Relaxed surfaces of Hg3Cl2As4O12 (R-3)

Miller indices refer to the conventional cell with roughly a = 4.9 Å, c = 50.2 Å. A slab's termination, or an adsorbate's site, needn't be the most stable one. Unless it was free, the lattice is the bulk crystal's, which may come from another functional.

A (0001) slab (4 As, 2 Cl, 3 Hg and 12 O atoms), relaxed in r2SCAN+rVV10 with the first 11 atoms held:
21
Lattice="4.8485 0 0 -2.4243 4.199 0 0 0 28.7711" pbc="T T F"
As 2.424 1.4 11.881
As 0 2.799 11.881
O 1.838 0 12.905
O -0.919 1.592 12.905
O 1.505 2.607 12.905
Hg 0 0 14.386
O 3.011 0 15.866
O 0.919 1.592 15.866
O -1.505 2.607 15.866
As 2.424 1.4 16.89
As 0 2.799 16.89
Cl 0 0 7.067
Hg 0 0 9.338
O 3.025 0 10.858
O 0.912 1.579 10.858
O -1.513 2.62 10.858
O 1.823 0 17.913
O -0.912 1.579 17.913
O 1.513 2.62 17.913
Hg 0 0 19.433
Cl 0 0 21.704
